Relaxed structures from a DFT study of the etch step (*Ge)2(*GeH)GeH + HCl(g) → (*Ge)2GeHCl + *GeH2 (HCl breaking the Ge-Ge dimer bond) on Ge(100)-(2×1), with one H on each dimer atom

They can include metastable forms, forms that only their symmetry keeps from distorting, and reference structures, such as a clean host or a free molecule. Many lattices were held, and may come from another functional. Learned potentials proposed many of the starting structures, and made any amorphous part.

A slab (1 Cl, 56 Ge and 25 H atoms), relaxed in r2SCAN+rVV10 with the first 32 atoms held:
82
Lattice="11.3135 0 0 0 11.3135 0 0 0 25" pbc="T T F"
H 3.677 0.849 6.007
H 9.331 0.846 6
H 4.808 1.98 6.007
H 10.467 1.982 6
H 0.846 3.674 6
H 6.505 3.677 6.007
H 1.982 4.811 6
H 7.637 4.808 6.007
H 3.674 6.503 6
H 9.334 6.505 6.007
H 4.811 7.639 6
H 10.465 7.637 6.007
H 0.849 9.334 6.007
H 6.503 9.331 6
H 1.98 10.465 6.007
H 7.639 10.467 6
Ge 2.828 0 6.937
Ge 8.485 0 6.937
Ge 0 2.828 6.937
Ge 5.657 2.828 6.937
Ge 2.828 5.657 6.937
Ge 8.485 5.657 6.937
Ge 0 8.485 6.937
Ge 5.657 8.485 6.937
Ge 1.414 1.414 8.352
Ge 7.071 1.414 8.352
Ge 4.243 4.243 8.352
Ge 9.899 4.243 8.352
Ge 1.414 7.071 8.352
Ge 7.071 7.071 8.352
Ge 4.243 9.899 8.352
Ge 9.899 9.899 8.352
Ge 11.294 0.02 9.763
Ge 8.51 2.803 9.763
Ge 2.802 2.854 9.761
Ge 0.02 5.636 9.763
Ge 5.638 5.677 9.763
Ge 2.855 8.459 9.762
Ge 8.46 8.509 9.762
Ge 5.678 11.291 9.762
Ge 4.239 1.415 11.089
Ge 7.076 4.241 11.094
Ge 9.897 7.072 11.093
Ge 1.417 9.896 11.091
Ge 9.902 1.411 11.264
Ge 1.412 4.244 11.264
Ge 4.247 7.068 11.264
Ge 7.068 9.898 11.264
Ge 5.656 2.826 12.455
Ge 8.486 5.657 12.467
Ge 0.001 8.484 12.457
Ge 2.829 11.312 12.459
Ge 0.001 2.826 12.731
Ge 2.83 5.656 12.725
Ge 5.659 8.481 12.733
Ge 8.489 11.306 12.725
Ge 1.498 1.33 14.023
Ge 6.983 1.484 14.012
Ge 4.325 4.158 14.017
Ge 9.824 4.327 14.029
Ge 7.158 6.988 14.034
Ge 1.333 7.15 14.017
Ge 9.981 9.809 14.023
Ge 4.159 9.977 14.021
Ge 5.124 0.526 15.286
Ge 3.36 2.298 15.284
Ge 7.944 3.356 15.263
Ge 6.178 5.127 15.285
Ge 10.793 6.188 15.296
Ge 9.021 7.952 15.3
Ge 2.297 9.011 15.282
Ge 0.529 10.78 15.284
H 5.512 0.148 16.735
H 2.982 2.681 16.734
H 8.325 2.954 16.714
H 5.782 5.494 16.725
H 11.204 5.803 16.733
H 8.641 8.355 16.742
H 2.679 8.63 16.732
H 0.151 11.158 16.735
H 8.385 4.446 17.956
Cl 8.518 5.551 18.601

A slab (1 Cl, 56 Ge and 25 H atoms), relaxed in r2SCAN+rVV10 with the first 32 atoms held:
82
Lattice="11.3135 0 0 0 11.3135 0 0 0 25" pbc="T T F"
H 3.677 0.849 6.007
H 9.331 0.846 6
H 4.808 1.98 6.007
H 10.467 1.982 6
H 0.846 3.674 6
H 6.505 3.677 6.007
H 1.982 4.811 6
H 7.637 4.808 6.007
H 3.674 6.503 6
H 9.334 6.505 6.007
H 4.811 7.639 6
H 10.465 7.637 6.007
H 0.849 9.334 6.007
H 6.503 9.331 6
H 1.98 10.465 6.007
H 7.639 10.467 6
Ge 2.828 0 6.937
Ge 8.485 0 6.937
Ge 0 2.828 6.937
Ge 5.657 2.828 6.937
Ge 2.828 5.657 6.937
Ge 8.485 5.657 6.937
Ge 0 8.485 6.937
Ge 5.657 8.485 6.937
Ge 1.414 1.414 8.352
Ge 7.071 1.414 8.352
Ge 4.243 4.243 8.352
Ge 9.899 4.243 8.352
Ge 1.414 7.071 8.352
Ge 7.071 7.071 8.352
Ge 4.243 9.899 8.352
Ge 9.899 9.899 8.352
Ge 11.293 0.02 9.762
Ge 8.509 2.804 9.764
Ge 2.805 2.853 9.763
Ge 0.02 5.637 9.761
Ge 5.636 5.676 9.762
Ge 2.855 8.459 9.762
Ge 8.459 8.511 9.763
Ge 5.678 11.293 9.762
Ge 4.242 1.415 11.093
Ge 7.069 4.238 11.095
Ge 9.898 7.074 11.091
Ge 1.417 9.896 11.091
Ge 9.899 1.41 11.264
Ge 1.412 4.245 11.261
Ge 4.246 7.067 11.263
Ge 7.069 9.903 11.265
Ge 5.656 2.825 12.468
Ge 8.486 5.657 12.455
Ge 0.002 8.483 12.46
Ge 2.829 11.311 12.457
Ge 8.483 0.001 12.733
Ge 0.002 2.826 12.723
Ge 2.826 5.658 12.726
Ge 5.653 8.488 12.726
Ge 1.498 1.332 14.016
Ge 6.986 1.494 14.035
Ge 4.312 4.153 14.025
Ge 9.816 4.322 14.014
Ge 7.161 7 14.016
Ge 1.334 7.152 14.024
Ge 9.983 9.816 14.021
Ge 4.159 9.983 14.024
Ge 5.123 0.525 15.301
Ge 3.351 2.29 15.296
Ge 7.962 3.356 15.285
Ge 6.195 5.124 15.256
Ge 10.785 6.179 15.282
Ge 9.023 7.953 15.287
Ge 2.298 9.016 15.287
Ge 0.53 10.786 15.283
H 5.502 0.125 16.743
H 2.942 2.677 16.733
H 8.35 3 16.729
H 5.823 5.526 16.711
H 11.165 5.795 16.732
H 8.635 8.333 16.735
H 2.681 8.633 16.735
H 0.148 11.17 16.731
H 5.725 4.081 17.934
Cl 5.624 2.954 18.547

A slab (1 Cl, 56 Ge and 25 H atoms), relaxed in r2SCAN+rVV10 with the first 32 atoms held:
82
Lattice="11.3135 0 0 0 11.3135 0 0 0 25" pbc="T T F"
H 3.677 0.849 6.007
H 9.331 0.846 6
H 4.808 1.98 6.007
H 10.467 1.982 6
H 0.846 3.674 6
H 6.505 3.677 6.007
H 1.982 4.811 6
H 7.637 4.808 6.007
H 3.674 6.503 6
H 9.334 6.505 6.007
H 4.811 7.639 6
H 10.465 7.637 6.007
H 0.849 9.334 6.007
H 6.503 9.331 6
H 1.98 10.465 6.007
H 7.639 10.467 6
Ge 2.828 0 6.937
Ge 8.485 0 6.937
Ge 0 2.828 6.937
Ge 5.657 2.828 6.937
Ge 2.828 5.657 6.937
Ge 8.485 5.657 6.937
Ge 0 8.485 6.937
Ge 5.657 8.485 6.937
Ge 1.414 1.414 8.352
Ge 7.071 1.414 8.352
Ge 4.243 4.243 8.352
Ge 9.899 4.243 8.352
Ge 1.414 7.071 8.352
Ge 7.071 7.071 8.352
Ge 4.243 9.899 8.352
Ge 9.899 9.899 8.352
Ge 11.293 0.022 9.762
Ge 8.51 2.804 9.764
Ge 2.802 2.854 9.761
Ge 0.02 5.635 9.763
Ge 5.637 5.678 9.764
Ge 2.854 8.459 9.763
Ge 8.46 8.509 9.763
Ge 5.678 11.291 9.762
Ge 4.24 1.416 11.088
Ge 7.075 4.243 11.095
Ge 9.897 7.072 11.094
Ge 1.417 9.898 11.09
Ge 9.902 1.414 11.264
Ge 1.411 4.245 11.263
Ge 4.245 7.068 11.265
Ge 7.067 9.897 11.264
Ge 2.829 0 12.458
Ge 5.653 2.83 12.455
Ge 8.486 5.659 12.469
Ge 0.001 8.486 12.457
Ge 0.002 2.828 12.732
Ge 2.825 5.657 12.725
Ge 5.657 8.482 12.735
Ge 8.488 11.308 12.723
Ge 1.499 1.331 14.023
Ge 6.982 1.486 14.01
Ge 4.322 4.16 14.018
Ge 9.825 4.33 14.031
Ge 7.156 6.991 14.037
Ge 1.329 7.152 14.019
Ge 9.979 9.813 14.021
Ge 4.156 9.978 14.022
Ge 5.126 0.526 15.285
Ge 3.361 2.297 15.285
Ge 7.943 3.358 15.26
Ge 6.177 5.128 15.287
Ge 10.79 6.192 15.299
Ge 9.019 7.958 15.304
Ge 2.293 9.014 15.284
Ge 0.527 10.784 15.283
H 5.516 0.149 16.733
H 2.981 2.679 16.735
H 8.315 2.957 16.713
H 5.793 5.483 16.733
H 11.202 5.809 16.736
H 8.643 8.363 16.746
H 2.675 8.634 16.734
H 0.145 11.166 16.732
H 8.425 4.439 17.91
Cl 8.536 5.537 18.573

A slab (1 Cl, 56 Ge and 25 H atoms), relaxed in r2SCAN+rVV10 with the first 32 atoms held:
82
Lattice="11.3135 0 0 0 11.3135 0 0 0 25" pbc="T T F"
H 3.677 0.849 6.007
H 9.331 0.846 6
H 4.808 1.98 6.007
H 10.467 1.982 6
H 0.846 3.674 6
H 6.505 3.677 6.007
H 1.982 4.811 6
H 7.637 4.808 6.007
H 3.674 6.503 6
H 9.334 6.505 6.007
H 4.811 7.639 6
H 10.465 7.637 6.007
H 0.849 9.334 6.007
H 6.503 9.331 6
H 1.98 10.465 6.007
H 7.639 10.467 6
Ge 2.828 0 6.937
Ge 8.485 0 6.937
Ge 0 2.828 6.937
Ge 5.657 2.828 6.937
Ge 2.828 5.657 6.937
Ge 8.485 5.657 6.937
Ge 0 8.485 6.937
Ge 5.657 8.485 6.937
Ge 1.414 1.414 8.352
Ge 7.071 1.414 8.352
Ge 4.243 4.243 8.352
Ge 9.899 4.243 8.352
Ge 1.414 7.071 8.352
Ge 7.071 7.071 8.352
Ge 4.243 9.899 8.352
Ge 9.899 9.899 8.352
Ge 5.67 0.001 9.761
Ge 11.291 0.022 9.762
Ge 2.828 2.844 9.763
Ge 8.516 2.797 9.766
Ge 0 5.643 9.761
Ge 5.63 5.684 9.763
Ge 2.851 8.461 9.764
Ge 8.47 8.486 9.762
Ge 4.27 1.443 11.142
Ge 7.071 4.242 11.084
Ge 9.869 7.043 11.141
Ge 1.413 9.899 11.091
Ge 1.41 4.24 11.207
Ge 7.073 9.903 11.207
Ge 9.905 1.407 11.272
Ge 4.24 7.072 11.268
Ge 2.832 0.005 12.46
Ge 5.707 2.872 12.528
Ge 8.445 5.602 12.528
Ge 11.307 8.481 12.46
Ge 0.037 2.842 12.692
Ge 2.787 5.642 12.686
Ge 5.672 8.523 12.684
Ge 8.47 11.276 12.693
Ge 1.499 1.338 14.015
Ge 7.025 1.452 14.025
Ge 4.258 4.164 14.021
Ge 9.863 4.286 14.026
Ge 7.147 7.05 14.018
Ge 1.327 7.149 14.014
Ge 9.971 9.81 14.016
Ge 4.167 9.984 14.011
Ge 5.137 0.524 15.289
Ge 3.357 2.284 15.308
Ge 5.421 5.89 15.298
Ge 10.787 6.177 15.29
Ge 9.022 7.953 15.308
Ge 2.295 9.02 15.267
Ge 0.524 10.786 15.267
Ge 8.587 2.726 15.389
H 4.354 6.956 15.631
H 9.601 1.71 15.947
H 7.904 3.411 16.571
H 5.507 0.138 16.739
H 11.172 5.806 16.741
H 2.667 8.648 16.72
H 0.15 11.163 16.72
H 2.976 2.67 16.754
H 8.633 8.336 16.753
Cl 6.055 5.263 17.293

A slab (1 Cl, 56 Ge and 25 H atoms), relaxed in r2SCAN+rVV10 with the first 32 atoms held:
82
Lattice="11.3135 0 0 0 11.3135 0 0 0 25" pbc="T T F"
H 3.677 0.848 6.007
H 9.331 0.846 6
H 4.808 1.98 6.007
H 10.467 1.982 6
H 0.846 3.674 6
H 6.505 3.677 6.007
H 1.982 4.811 6
H 7.637 4.808 6.007
H 3.674 6.503 6
H 9.334 6.505 6.007
H 4.811 7.639 6
H 10.465 7.637 6.007
H 0.848 9.334 6.007
H 6.503 9.331 6
H 1.98 10.465 6.007
H 7.639 10.467 6
Ge 2.828 0 6.937
Ge 8.485 0 6.937
Ge 0 2.828 6.937
Ge 5.657 2.828 6.937
Ge 2.828 5.657 6.937
Ge 8.485 5.657 6.937
Ge 0 8.485 6.937
Ge 5.657 8.485 6.937
Ge 1.414 1.414 8.352
Ge 7.071 1.414 8.352
Ge 4.243 4.243 8.352
Ge 9.899 4.243 8.352
Ge 1.414 7.071 8.352
Ge 7.071 7.071 8.352
Ge 4.243 9.899 8.352
Ge 9.899 9.899 8.352
Ge 11.291 0.021 9.764
Ge 2.83 2.842 9.765
Ge 8.516 2.798 9.766
Ge 0.001 5.642 9.763
Ge 5.631 5.682 9.765
Ge 2.852 8.46 9.764
Ge 8.471 8.484 9.765
Ge 5.671 11.312 9.762
Ge 4.274 1.441 11.146
Ge 7.071 4.24 11.087
Ge 9.871 7.039 11.146
Ge 1.415 9.898 11.094
Ge 1.413 4.239 11.21
Ge 7.072 9.9 11.209
Ge 9.905 1.408 11.274
Ge 4.24 7.071 11.269
Ge 2.833 0.004 12.465
Ge 5.71 2.87 12.536
Ge 8.442 5.6 12.534
Ge 11.309 8.479 12.464
Ge 0.036 2.845 12.697
Ge 2.788 5.641 12.691
Ge 5.67 8.523 12.688
Ge 8.468 11.276 12.694
Ge 1.5 1.34 14.019
Ge 7.028 1.45 14.036
Ge 4.261 4.166 14.026
Ge 9.86 4.285 14.038
Ge 1.328 7.147 14.02
Ge 7.147 7.053 14.021
Ge 9.974 9.814 14.016
Ge 4.165 9.983 14.018
Ge 5.136 0.523 15.296
Ge 3.357 2.287 15.315
Ge 5.441 5.875 15.309
Ge 10.786 6.178 15.297
Ge 9.025 7.958 15.309
Ge 2.296 9.017 15.275
Ge 0.527 10.786 15.273
Ge 8.63 2.68 15.396
H 4.382 6.932 15.695
H 9.672 1.638 15.844
H 8.012 3.296 16.648
H 5.506 0.135 16.746
H 11.171 5.809 16.748
H 2.669 8.645 16.728
H 0.151 11.16 16.725
H 2.974 2.673 16.76
H 8.635 8.343 16.752
Cl 6.13 5.193 17.268
